Relaxed crystal structures

Cs2Cu2HfSe4 (C222), relaxed in r2SCAN+rVV10:
{"group": "C222", "cell": {"a": 5.9, "b": 14.403, "c": 5.903}, "sites": [["Cs", "4k", 0.25, 0.25, 0.2585], ["Cu", "2a", 0, 0, 0], ["Cu", "2c", 0.5, 0, 0.5], ["Hf", "2b", 0, 0.5, 0], ["Se", "8l", 0.2514, 0.4047, 0.7495]]}

Cs2ThSe3 (Cmcm), relaxed in r2SCAN:
{"group": "Cmcm", "cell": {"a": 13.733, "b": 9.731, "c": 7.847}, "sites": [["Cs", "8g", 0.16, 0.6596, 0.25], ["Th", "4c", 0, 0.089, 0.25], ["Se", "4c", 0, 0.3666, 0.25], ["Se", "8e", 0.1409, 0, 0]]}

Cs2HfSe2S (Cmcm), relaxed in r2SCAN+rVV10:
{"group": "Cmcm", "cell": {"a": 13.079, "b": 9.203, "c": 7.094}, "sites": [["Cs", "8g", 0.1513, 0.6548, 0.25], ["Hf", "4c", 0, 0.0847, 0.25], ["S", "4c", 0, 0.3379, 0.25], ["Se", "8e", 0.1367, 0, 0]]}

Cs2HfSe2S (C2221), relaxed in r2SCAN+rVV10:
{"group": "C222_1", "cell": {"a": 12.803, "b": 9.486, "c": 6.931}, "sites": [["Cs", "8c", 0.1552, 0.6651, 0.2436], ["Hf", "4b", 0, 0.0783, 0.25], ["Se", "4b", 0, 0.3391, 0.25], ["Se", "4a", 0.1429, 0, 0], ["S", "4a", 0.8714, 0, 0]]}

CsCuSe (Cmcm), relaxed in r2SCAN:
{"group": "Cmcm", "cell": {"a": 7.335, "b": 8.688, "c": 6.541}, "sites": [["Cu", "4a", 0, 0, 0], ["Se", "4c", 0, 0.1794, 0.25], ["Cs", "4c", 0, 0.6332, 0.25]]}

CsCuSe (Cmcm), relaxed in r2SCAN+rVV10:
{"group": "Cmcm", "cell": {"a": 5.451, "b": 15.302, "c": 5.098}, "sites": [["Cu", "4a", 0, 0, 0], ["Se", "4c", 0, 0.1224, 0.25], ["Cs", "4c", 0, 0.3572, 0.25]]}

CsRbCu2Se2 (Amm2), relaxed in r2SCAN+rVV10:
{"group": "Amm2", "cell": {"a": 5.054, "b": 5.291, "c": 15.152}, "sites": [["Cu", "4c", 0.2508, 0, 0], ["Se", "2a", 0, 0, 0.1237], ["Cs", "2a", 0, 0, 0.3561], ["Se", "2b", 0.5, 0, 0.8755], ["Rb", "2b", 0.5, 0, 0.6434]]}

CsRbCu2Se2 (P21/m), relaxed in r2SCAN+rVV10:
{"group": "P2_1/m", "cell": {"a": 10.559, "b": 5.041, "c": 7.999, "beta": 109.08}, "sites": [["Cu", "4f", 0.2374, -0.0001, -0.0037], ["Se", "2e", 0.2987, 0.25, 0.2453], ["Se", "2e", 0.8215, 0.25, 0.2529], ["Cs", "2e", 0.4308, 0.25, 0.7173], ["Rb", "2e", 0.9284, 0.25, 0.708]]}

CsRbCu2Se2 (P21/m), relaxed in r2SCAN+rVV10:
{"group": "P2_1/m", "cell": {"a": 10.11, "b": 5.019, "c": 7.94, "beta": 90.47}, "sites": [["Cu", "2a", 0, 0, 0], ["Cu", "2d", 0.5, 0, 0.5], ["Se", "2e", 0.0833, 0.25, 0.7884], ["Se", "2e", 0.5568, 0.25, 0.7275], ["Cs", "2e", 0.1777, 0.25, 0.3571], ["Rb", "2e", 0.6734, 0.25, 0.1379]]}

CsRbCu2Se2 (P21/m), relaxed in r2SCAN+rVV10:
{"group": "P2_1/m", "cell": {"a": 10.589, "b": 5.037, "c": 8.008, "beta": 109.44}, "sites": [["Cu", "2a", 0, 0, 0], ["Cu", "2b", 0.5, 0, 0], ["Se", "2e", 0.0769, 0.25, 0.2485], ["Se", "2e", 0.549, 0.25, 0.2491], ["Cs", "2e", 0.1792, 0.25, 0.7172], ["Rb", "2e", 0.676, 0.25, 0.7085]]}
